Crystal record: Pb4SiIBr3 (P-43m)

Pb4SiIBr3 was built from Ca4SiBr4 (P-43m; itself a randomly generated crystal) by replacing 25% of the Br by I in an ordered pattern, then replacing Ca by Pb.

How was it computed?
The geometry is from LDA (Quantum ESPRESSO, 45 Ry cutoff) under symmetry constraints. Single-point runs followed with rSCAN (VASP). Values from the machine-learned potential PET-OMat-S follow a separate relaxation.

Computing times, on virtual CPUs of a shared server
Method | k-points | One run
LDA (Quantum ESPRESSO) | 5×5×5 | 1.8 min on 4 CPUs
rSCAN (VASP) | 5×5×5 | not given
PET-OMat-S | n/a | under 1 s on 1 CPU
One run is the wall time to compute the 9-atom cell from scratch, at fixed geometry with those k-points, plus any analysis of its bands, orbitals and charges, which differs between methods.

A machine-learned potential finds that this structure, once disturbed, distorts and gains at least 276 meV per atom. The density of states is a broadened average over interpolated bands, and can be 20% or more from the value at the Fermi level itself. The orbitals' densities at the program's own Fermi level add up to more than the LDA density of states. Two such values in three are over 10% too low, and some by half. The formation energy's elemental references include the Br2 molecule and the I2 molecule.

Where are the atoms?
Cubic, P-43m (No. 215), with a = 6.986 Å
Si 1b (1/2, 1/2, 1/2)
Pb 4e (0.269, 0.269, 0.731)
I 1a (0, 0, 0)
Br 3d (0, 0, 1/2)

What does the calculation predict?
Method | Formation energy (eV/atom) | Volume per atom (Å³) | Density of states at E_F (states/eV per atom)
LDA | −0.173 | 37.88 | 0.35
PET-OMat-S | −0.165 | 42.49 | n/a
rSCAN | n/a | n/a | 0.24

It has no band gap in LDA.

What is known of its stability?
At 0 K, PET-OMat-S finds it unstable, with imaginary vibration at the zone centre (down to 45i cm⁻¹).